Relaxed surfaces of Y6WO12 (R-3)

Miller indices refer to the conventional cell with roughly a = 9.8 Å, c = 9.3 Å. A slab's termination, or an adsorbate's site, needn't be the most stable one. Unless it was free, the lattice is the bulk crystal's, which may come from another functional.

A (0001) slab (72 O, 6 W and 36 Y atoms), relaxed in r2SCAN with the first 38 atoms held:
114
Lattice="9.7622 0 0 4.8811 8.4543 0 0 0 32.9333" pbc="T T F"
O 4.356 1.276 13.866
O 6.479 3.134 13.866
O 3.808 4.044 13.866
O 10.543 1.889 14.289
O 6.127 6.834 14.289
O 12.617 8.186 14.289
Y 2.28 0.354 14.7
Y 8.315 1.798 14.7
Y 4.048 6.302 14.7
W 4.881 2.818 14.913
Y 11.209 3.839 15.125
Y 7.482 5.282 15.125
Y 10.596 7.788 15.125
O 8.982 3.748 15.536
O 11.788 5.905 15.536
O 8.517 7.256 15.536
O 5.954 1.592 15.959
O 3.283 2.502 15.959
O 5.406 4.36 15.959
O 1.598 0.316 16.974
O 8.689 1.226 16.974
O 4.356 6.912 16.974
O 11.008 4.016 17.397
O 7.736 5.368 17.397
O 10.543 7.525 17.397
Y 8.929 3.484 17.808
Y 12.043 5.991 17.808
Y 8.315 7.434 17.808
W 0 0 18.021
Y 6.328 1.02 18.233
Y 2.601 2.464 18.233
Y 5.714 4.97 18.233
O 4.101 0.929 18.644
O 6.907 3.087 18.644
O 3.636 4.438 18.644
O 10.287 1.542 19.067
O 5.954 7.228 19.067
O 13.045 8.138 19.067
O 1.625 0.375 7.765
O 8.625 1.22 7.765
O 4.394 6.859 7.765
O 10.978 4.087 8.084
O 7.813 5.358 8.084
O 10.496 7.464 8.084
Y 8.936 3.512 8.548
Y 12.015 5.983 8.548
Y 8.335 7.414 8.548
W 0 0 8.594
Y 6.4 0.909 8.967
Y 2.469 2.457 8.967
Y 5.775 5.088 8.967
O 4.106 0.996 9.259
O 6.847 3.057 9.259
O 3.691 4.401 9.259
O 10.254 1.591 9.792
O 6.014 7.233 9.792
O 13.019 8.084 9.792
O 9.175 4.112 10.752
O 11.376 5.89 10.752
O 8.736 6.907 10.752
O 6.126 1.171 11.172
O 2.832 2.564 11.172
O 5.685 4.72 11.172
Y 4.037 0.692 11.57
Y 7.145 3.15 11.57
Y 3.462 4.613 11.57
W 9.762 5.636 11.831
Y 10.572 2.134 12.007
Y 6.324 6.686 12.007
Y 12.39 8.089 12.007
O 2.041 0.283 12.44
O 8.497 1.627 12.44
O 4.105 6.545 12.44
O 10.81 4.401 12.85
O 8.169 5.347 12.85
O 10.308 7.161 12.85
O 9.216 4.112 20.083
O 11.355 5.926 20.083
O 8.715 6.871 20.083
O 6.147 1.191 20.493
O 2.84 2.535 20.493
O 5.657 4.727 20.493
Y 4.071 0.684 20.926
Y 7.134 3.183 20.926
Y 3.438 4.587 20.926
W 9.762 5.636 21.102
Y 10.607 2.126 21.364
Y 6.3 6.66 21.364
Y 12.38 8.123 21.364
O 2.049 0.255 21.762
O 8.517 1.647 21.762
O 4.077 6.553 21.762
O 10.788 4.365 22.181
O 8.149 5.383 22.181
O 10.35 7.16 22.181
O 4.389 1.227 23.141
O 6.505 3.188 23.141
O 3.749 4.04 23.141
O 10.538 1.822 23.674
O 6.071 6.872 23.674
O 12.678 8.215 23.674
Y 2.412 0.361 23.967
Y 8.244 1.909 23.967
Y 3.987 6.185 23.967
W 4.881 2.818 24.339
Y 11.189 3.858 24.385
Y 7.509 5.289 24.385
Y 10.588 7.761 24.385
O 9.028 3.809 24.849
O 11.712 5.914 24.849
O 8.547 7.186 24.849
O 6.019 1.599 25.168
O 3.256 2.443 25.168
O 5.368 4.413 25.168

A (0001) slab (48 O, 4 W and 24 Y atoms), relaxed in r2SCAN+rVV10:
76
Lattice="9.7344 0 0 4.8672 8.4302 0 0 0 26.6861" pbc="T T F"
O 1.623 0.383 7.755
O 8.591 1.215 7.755
O 4.387 6.833 7.755
O 10.948 4.081 8.079
O 7.794 5.339 8.079
O 10.461 7.441 8.079
Y 8.916 3.493 8.544
Y 11.986 5.974 8.544
Y 8.302 7.393 8.544
W 0 0 8.586
Y 6.379 0.906 8.957
Y 2.462 2.453 8.957
Y 5.761 5.072 8.957
O 4.093 0.993 9.253
O 6.828 3.048 9.253
O 3.681 4.389 9.253
O 10.215 1.593 9.777
O 6.007 7.217 9.777
O 12.981 8.05 9.777
O 9.161 4.091 10.755
O 11.345 5.888 10.755
O 8.697 6.881 10.755
O 6.104 1.162 11.159
O 2.821 2.563 11.159
O 5.676 4.706 11.159
Y 4.016 0.69 11.553
Y 7.129 3.133 11.553
Y 3.457 4.608 11.553
W 9.734 5.62 11.835
Y 10.532 2.14 11.993
Y 6.322 6.67 11.993
Y 12.35 8.051 11.993
O 2.022 0.296 12.419
O 8.467 1.603 12.419
O 4.113 6.531 12.419
O 10.79 4.398 12.858
O 8.148 5.317 12.858
O 10.265 7.145 12.858
O 4.337 1.285 13.828
O 6.453 3.113 13.828
O 3.812 4.032 13.828
O 10.489 1.899 14.267
O 6.134 6.827 14.267
O 12.58 8.134 14.267
Y 2.252 0.379 14.693
Y 8.28 1.761 14.693
Y 4.07 6.29 14.693
W 4.867 2.81 14.851
Y 11.145 3.823 15.133
Y 7.472 5.297 15.133
Y 10.586 7.741 15.133
O 8.925 3.725 15.527
O 11.78 5.867 15.527
O 8.497 7.268 15.527
O 5.905 1.549 15.931
O 3.257 2.542 15.931
O 5.44 4.339 15.931
O 1.62 0.381 16.909
O 8.595 1.213 16.909
O 4.387 6.837 16.909
O 10.92 4.041 17.433
O 7.774 5.383 17.433
O 10.509 7.437 17.433
Y 8.841 3.358 17.729
Y 12.14 5.977 17.729
Y 8.222 7.525 17.729
W 0 0 18.1
Y 6.3 1.038 18.142
Y 2.616 2.456 18.142
Y 5.686 4.937 18.142
O 4.141 0.989 18.607
O 6.807 3.092 18.607
O 3.653 4.349 18.607
O 10.215 1.597 18.931
O 6.01 7.216 18.931
O 12.978 8.047 18.931

A (21-31) slab (48 O, 4 W and 24 Y atoms), relaxed in r2SCAN+rVV10:
76
Lattice="6.418 0 0 2.8925 13.1468 0 0 0 26.614" pbc="T T F"
O 6.423 7.661 7.689
O 3.09 9.355 7.848
O 6.111 11.512 7.935
O 3.054 5.881 8.064
O 0.452 0.301 8.31
O 2.798 1.67 8.419
Y 7.305 9.592 8.421
Y 4.387 7.639 8.451
Y 7.369 13.083 8.661
Y 3.919 4.064 8.837
Y 4.085 11.052 8.794
Y 7.478 6.15 8.858
W 1.066 1.903 9.039
O 1.449 3.752 9.029
O 5.586 2.373 9.108
O 5.406 5.644 9.412
O 8.32 11.276 9.514
O 5.284 9.333 9.662
O 8.05 8.047 10.037
O 4.149 0.167 10.776
O 1.216 1.605 10.809
O 3.934 3.924 10.969
O 4.096 11.511 11.051
O 1.37 5.761 11.315
O 3.754 7.17 11.503
Y 5.092 2.006 11.556
Y 5.442 5.613 11.636
Y 8.363 11.597 11.69
W 1.98 7.608 11.821
Y 4.932 9.557 11.816
Y 2.009 3.624 11.959
Y 5.186 13.061 12.113
O 6.452 7.837 12.259
O 2.487 9.375 12.252
O 6.275 3.595 12.486
O 6.377 11.207 12.545
O 3.251 1.886 12.769
O 6.237 0.379 12.859
O 5.095 5.677 13.845
O 2.109 7.185 13.755
O 2.071 3.968 14.128
O 4.862 9.503 14.069
O 8.752 11.335 14.362
O 4.787 12.873 14.355
Y 6.053 7.649 14.501
Y 6.337 3.939 14.655
Y 6.307 11.153 14.798
W 9.259 13.102 14.793
Y 2.876 9.113 14.924
Y 2.904 1.951 14.978
O 4.592 0.393 15.111
Y 3.255 5.557 15.058
O 0.558 1.802 15.299
O 4.412 3.64 15.645
O 7.143 9.199 15.563
O 7.131 5.958 15.805
O 4.197 7.397 15.838
O 3.189 12.663 16.577
O 5.955 11.377 16.952
O 2.919 9.434 17.1
O 2.94 1.919 17.202
O 2.76 5.19 17.506
O 6.897 3.811 17.585
W 7.28 5.661 17.575
Y 0.868 1.413 17.756
Y 4.427 3.499 17.777
Y 7.153 9.658 17.82
Y 3.87 7.627 17.953
O 5.548 5.893 18.195
Y 3.934 11.118 18.193
Y 6.852 13.071 18.163
O 7.895 7.262 18.304
O 5.292 1.682 18.55
O 5.128 9.198 18.679
O 8.149 11.355 18.766
O 4.816 13.049 18.925

A (0001) slab (72 O, 6 W and 36 Y atoms), relaxed in r2SCAN+rVV10 with the first 38 atoms held:
114
Lattice="9.7344 0 0 4.8672 8.4302 0 0 0 32.8845" pbc="T T F"
O 4.35 1.266 13.848
O 6.463 3.134 13.848
O 3.789 4.03 13.848
O 10.509 1.883 14.271
O 6.111 6.817 14.271
O 12.583 8.16 14.271
Y 2.276 0.357 14.682
Y 8.288 1.792 14.682
Y 4.038 6.281 14.682
W 4.867 2.81 14.893
Y 11.181 3.828 15.103
Y 7.459 5.263 15.103
Y 10.563 7.769 15.103
O 8.959 3.737 15.514
O 11.753 5.891 15.514
O 8.491 7.233 15.514
O 5.946 1.59 15.937
O 3.272 2.486 15.937
O 5.384 4.354 15.937
O 1.595 0.324 16.948
O 8.656 1.22 16.948
O 4.35 6.886 16.948
O 10.978 4.007 17.371
O 7.716 5.35 17.371
O 10.509 7.503 17.371
Y 8.906 3.471 17.781
Y 12.01 5.977 17.781
Y 8.288 7.413 17.781
W 0 0 17.992
Y 6.314 1.018 18.203
Y 2.592 2.453 18.203
Y 5.696 4.959 18.203
O 4.092 0.927 18.613
O 6.886 3.08 18.613
O 3.624 4.423 18.613
O 10.251 1.544 19.036
O 5.946 7.211 19.036
O 13.006 8.106 19.036
O 1.624 0.381 7.758
O 8.593 1.216 7.758
O 4.385 6.833 7.758
O 10.948 4.076 8.074
O 7.79 5.341 8.074
O 10.465 7.443 8.074
Y 8.912 3.497 8.539
Y 11.984 5.97 8.539
Y 8.306 7.394 8.539
W 0 0 8.589
Y 6.381 0.909 8.957
Y 2.464 2.449 8.957
Y 5.756 5.072 8.957
O 4.098 0.992 9.253
O 6.826 3.052 9.253
O 3.678 4.385 9.253
O 10.219 1.589 9.783
O 6.001 7.216 9.783
O 12.983 8.055 9.783
O 9.158 4.094 10.742
O 11.344 5.884 10.742
O 8.701 6.882 10.742
O 6.111 1.171 11.16
O 2.826 2.552 11.16
O 5.665 4.707 11.16
Y 4.028 0.686 11.56
Y 7.127 3.146 11.56
Y 3.447 4.599 11.56
W 9.734 5.62 11.817
Y 10.541 2.131 11.995
Y 6.31 6.666 11.995
Y 12.353 8.063 11.995
O 2.034 0.284 12.426
O 8.471 1.62 12.426
O 4.096 6.526 12.426
O 10.79 4.392 12.836
O 8.142 5.32 12.836
O 10.271 7.149 12.836
O 9.198 4.091 20.048
O 11.326 5.92 20.048
O 8.679 6.849 20.048
O 6.131 1.191 20.458
O 2.833 2.526 20.458
O 5.638 4.714 20.458
Y 4.061 0.679 20.89
Y 7.116 3.177 20.89
Y 3.425 4.574 20.89
W 9.734 5.62 21.067
Y 10.573 2.125 21.325
Y 6.288 6.641 21.325
Y 12.342 8.094 21.325
O 2.042 0.258 21.725
O 8.491 1.639 21.725
O 4.07 6.533 21.725
O 10.767 4.358 22.143
O 8.125 5.357 22.143
O 10.311 7.146 22.143
O 4.383 1.221 23.102
O 6.485 3.185 23.102
O 3.733 4.024 23.102
O 10.504 1.818 23.631
O 6.057 6.855 23.631
O 12.643 8.188 23.631
Y 2.403 0.361 23.927
Y 8.22 1.901 23.927
Y 3.978 6.168 23.927
W 4.867 2.81 24.295
Y 11.162 3.846 24.346
Y 7.484 5.27 24.346
Y 10.556 7.744 24.346
O 9.004 3.797 24.811
O 11.679 5.899 24.811
O 8.521 7.164 24.811
O 6.009 1.594 25.127
O 3.243 2.429 25.127
O 5.35 4.407 25.127
